Relaxed structures: Pm-3m TiRu(110) on Pm-3m BaZrO3(100)

4 cells of TiRu(110) on 3 of BaZrO3(100), with [001] along [011]; the film is strained by +2.7% and −3.2% in the plane and −0.5% along its normal. The learned potential PET-MAD placed the film on the substrate, for up to three pairs of terminations. DFT then relaxed up to 6 Å on each side of the interface, with the rest of the substrate held and the rest of the film rigid, and the same atoms of each slab alone.

The interface (15 Ba, 45 O, 24 Ru, 24 Ti and 15 Zr atoms), relaxed in r2SCAN+rVV10:
123
Lattice="4.1947 4.1947 0 -8.3894 4.1947 0 0 0 46.08" pbc="T T F"
O -2.106 2.092 7.025
O 2.089 2.092 7.025
O -2.106 6.287 7.025
Ba -8.383 4.197 7.175
Ba -4.188 4.197 7.175
Ba 0.007 4.197 7.175
Zr -2.097 2.097 9.066
O -0.001 2.091 9.092
O -6.294 4.192 9.092
O -2.099 4.192 9.092
O 2.095 4.192 9.092
Zr -6.291 6.291 9.066
O -4.196 6.285 9.092
Zr -2.097 6.291 9.066
O -0.001 6.285 9.092
O -2.098 2.096 11.217
O 2.097 2.096 11.217
Ba -4.194 4.194 11.24
Ba 0 4.194 11.24
Ba 4.195 4.194 11.24
O -2.098 6.29 11.217
O -4.195 2.097 13.306
Zr -2.097 2.097 13.306
O 0 2.097 13.306
Zr 2.097 2.097 13.306
O -6.292 4.195 13.306
O -2.097 4.195 13.306
O 2.097 4.195 13.306
O -4.195 6.292 13.306
Zr -2.097 6.292 13.306
Ba 0 0 15.404
O -2.097 2.097 15.404
O 2.097 2.097 15.404
Ba -4.195 4.195 15.404
Ba 0 4.195 15.404
O -2.097 6.292 15.404
O -4.195 2.097 17.501
Zr -2.097 2.097 17.501
O 0 2.097 17.501
Zr 2.097 2.097 17.501
O -6.292 4.195 17.501
O -2.097 4.195 17.501
O 2.097 4.195 17.501
O -4.195 6.292 17.501
Zr -2.097 6.292 17.501
Ba 0 0 19.599
O -2.097 2.097 19.599
O 2.097 2.097 19.599
Ba -4.195 4.195 19.599
Ba 0 4.195 19.599
O -2.097 6.292 19.599
O -6.301 4.178 21.623
O -2.09 4.211 21.623
O -4.179 6.299 21.624
O -0.017 6.284 21.624
Zr -2.111 2.11 21.696
Zr -6.28 6.279 21.696
Zr -2.098 6.292 21.666
O -0.001 2.097 21.773
O 2.097 4.194 21.774
O -2.37 2.369 23.746
Ba -0.12 4.313 23.7
O -6.022 6.018 23.746
Ba -4.077 8.269 23.7
Ba -4.196 4.193 23.928
O -2.099 6.291 23.912
O -0.002 2.097 25.151
O 2.096 4.193 25.151
Zr -1.928 1.925 25.709
Zr 1.924 2.266 25.709
Zr -2.099 6.29 26.125
O -2.001 4.085 26.187
O -6.397 4.301 26.186
O 0.105 6.18 26.184
O -4.305 6.397 26.185
Ti -1.632 3.77 28.133
Ti -6.767 4.614 28.133
Ti 0.416 5.809 28.125
Ti -4.618 6.766 28.125
Ru -1.113 1.11 28.385
Ru 1.105 3.079 28.385
Ru -4.2 4.191 28.58
Ru -2.102 6.288 28.645
Ti -0.005 2.093 30.387
Ti 2.093 4.191 30.384
Ru -2.62 2.608 30.486
Ru -0.516 4.701 30.51
Ru -5.779 5.773 30.486
Ru -3.689 7.875 30.51
Ti -5.233 3.155 30.556
Ti -3.166 5.226 30.556
Ru -1.06 1.05 32.637
Ru 1.05 3.136 32.637
Ti -1.558 3.647 32.611
Ti -6.843 4.733 32.611
Ti 0.538 5.742 32.612
Ti -4.743 6.833 32.613
Ru -4.2 4.19 32.676
Ru -2.103 6.288 32.689
Ti -0.006 2.093 34.8
Ru -2.627 2.617 34.767
Ti -5.249 3.142 34.8
Ti 2.091 4.191 34.8
Ru -0.529 4.714 34.767
Ti -3.152 5.239 34.8
Ru -5.773 5.763 34.767
Ru -3.675 7.86 34.767
Ru -1.051 1.045 36.934
Ru 1.046 3.142 36.934
Ru -4.197 4.191 36.934
Ru -2.1 6.288 36.934
Ti -1.576 3.669 37.001
Ti -6.82 4.718 37.001
Ti 0.521 5.766 37.001
Ti -4.722 6.815 37.001
Ru -2.621 2.615 38.941
Ru -0.524 4.712 38.941
Ru -5.767 5.761 38.941
Ru -3.67 7.858 38.941
Ti 0.001 2.099 39.114
Ti -5.242 3.147 39.114
Ti 2.099 4.196 39.114
Ti -3.145 5.245 39.114

The strained slab of Pm-3m TiRu(110) alone (24 Ru and 24 Ti atoms), relaxed in r2SCAN+rVV10:
48
Lattice="4.1947 4.1947 0 -8.3894 4.1947 0 0 0 24" pbc="T T F"
Ti -1.578 3.659 6.602
Ti -6.823 4.711 6.603
Ti 0.517 5.759 6.603
Ti -4.724 6.807 6.603
Ru -1.067 1.05 6.74
Ru 1.031 3.147 6.74
Ru -4.212 4.196 6.74
Ru -2.115 6.293 6.74
Ti -0.01 2.09 8.73
Ti -5.254 3.139 8.73
Ti 2.087 4.188 8.73
Ti -3.156 5.236 8.729
Ru -2.632 2.615 8.762
Ru -0.535 4.712 8.762
Ru -5.779 5.761 8.762
Ru -3.681 7.858 8.762
Ru -1.059 1.041 10.927
Ru 1.038 3.139 10.927
Ti -1.584 3.664 10.912
Ru -4.205 4.187 10.927
Ti -6.827 4.712 10.912
Ti 0.514 5.761 10.912
Ru -2.108 6.285 10.927
Ti -4.73 6.809 10.912
Ru -2.632 2.614 13.043
Ru -0.535 4.711 13.043
Ru -5.778 5.76 13.043
Ru -3.681 7.857 13.043
Ti -0.011 2.09 13.076
Ti -5.254 3.139 13.076
Ti 2.086 4.188 13.076
Ti -3.157 5.237 13.076
Ru -1.056 1.042 15.21
Ru 1.041 3.139 15.21
Ru -4.202 4.188 15.21
Ru -2.105 6.285 15.21
Ti -1.581 3.666 15.277
Ti -6.825 4.715 15.277
Ti 0.516 5.763 15.277
Ti -4.727 6.812 15.277
Ru -2.626 2.612 17.218
Ru -0.529 4.709 17.218
Ru -5.772 5.758 17.218
Ru -3.675 7.855 17.218
Ti -0.004 2.095 17.39
Ti -5.247 3.144 17.39
Ti 2.094 4.193 17.39
Ti -3.15 5.242 17.39

The interface (15 Ba, 45 O, 24 Ru, 24 Ti and 15 Zr atoms), relaxed in r2SCAN+rVV10:
123
Lattice="4.1947 4.1947 0 -8.3894 4.1947 0 0 0 46.08" pbc="T T F"
Zr -2.099 2.093 6.937
O 0.002 2.095 6.909
O -6.289 4.192 6.91
O -2.094 4.192 6.91
O 2.101 4.192 6.91
Zr -6.294 6.288 6.937
O -4.192 6.289 6.909
Zr -2.099 6.288 6.937
O 0.002 6.289 6.909
Ba -4.197 4.192 8.844
Ba -0.002 4.192 8.844
Ba 4.193 4.192 8.844
O -2.095 2.096 8.92
O -6.29 6.29 8.92
O -2.095 6.29 8.92
Zr -2.1 2.096 11.04
O 0.001 2.094 11.03
Zr 2.095 2.096 11.04
O -6.289 4.194 11.032
O -2.094 4.194 11.032
O 2.1 4.194 11.032
O -4.193 6.289 11.03
Zr -2.1 6.291 11.04
O 0.001 6.289 11.03
Ba 0 0 13.115
O -2.097 2.097 13.115
O 2.097 2.097 13.115
Ba -4.195 4.195 13.115
Ba 0 4.195 13.115
O -2.097 6.292 13.115
O -4.195 2.097 15.212
Zr -2.097 2.097 15.212
O 0 2.097 15.212
Zr 2.097 2.097 15.212
O -6.292 4.195 15.212
O -2.097 4.195 15.212
O 2.097 4.195 15.212
O -4.195 6.292 15.212
Zr -2.097 6.292 15.212
Ba 0 0 17.309
O -2.097 2.097 17.309
O 2.097 2.097 17.309
Ba -4.195 4.195 17.309
Ba 0 4.195 17.309
O -2.097 6.292 17.309
O -4.195 2.097 19.407
Zr -2.097 2.097 19.407
O 0 2.097 19.407
Zr 2.097 2.097 19.407
O -6.292 4.195 19.407
O -2.097 4.195 19.407
O 2.097 4.195 19.407
O -4.195 6.292 19.407
Zr -2.097 6.292 19.407
O 2.099 2.099 21.446
Ba 0 0.001 21.488
O -2.166 2.166 21.535
Ba -4.206 4.208 21.482
Ba 0.012 4.184 21.482
O -2.029 6.224 21.535
O -0.023 2.108 23.497
O -6.282 4.172 23.495
O 2.09 4.22 23.502
O -4.17 6.284 23.502
Zr -2.091 2.094 23.622
Zr 2.098 2.099 23.591
Zr -2.101 6.299 23.621
O -4.193 2.099 23.766
O -2.095 4.196 23.765
Ba 0.001 0.002 25.513
O -6.296 6.286 25.541
Ba 0.063 4.135 25.576
Ba -4.256 4.26 25.576
O -1.903 1.913 25.856
O -2.282 6.487 25.856
Ti -1.773 1.788 27.793
Ti -2.408 6.614 27.793
Ru 1.069 1.071 28.505
Ru 3.144 3.143 28.507
Ru -4.186 2.105 28.555
Ti 0.56 3.655 28.63
Ru -2.09 4.203 28.553
Ti -4.738 4.751 28.63
Ti 0.009 0.01 30.425
Ti 2.107 2.107 30.588
Ru -0.524 2.615 30.602
Ti -3.102 3.121 30.561
Ru -5.774 3.672 30.603
Ru 1.597 4.737 30.603
Ti -1.075 5.287 30.561
Ru -3.653 5.793 30.602
Ru 1.055 1.056 32.741
Ti -1.546 1.564 32.729
Ru -4.185 2.107 32.745
Ru 3.159 3.158 32.741
Ti 0.529 3.685 32.719
Ru -2.088 4.204 32.745
Ti -4.705 4.724 32.719
Ti -2.63 6.845 32.729
Ti 0.009 0.01 34.895
Ti 2.106 2.107 34.895
Ru -0.515 2.631 34.863
Ti -3.137 3.156 34.895
Ru -5.758 3.679 34.863
Ru 1.583 4.728 34.863
Ti -1.04 5.253 34.895
Ru -3.661 5.777 34.863
Ru -4.183 2.108 37.029
Ru -2.085 4.205 37.029
Ru -7.329 5.254 37.029
Ru -5.231 7.351 37.029
Ti -1.561 1.585 37.097
Ti 0.536 3.683 37.097
Ti -4.707 4.731 37.097
Ti -2.61 6.829 37.097
Ru -0.509 2.629 39.037
Ru -5.752 3.678 39.037
Ru 1.588 4.726 39.037
Ru -3.655 5.775 39.037
Ti 0.016 0.015 39.21
Ti 2.113 2.113 39.21
Ti -3.13 3.161 39.21
Ti -1.033 5.259 39.21
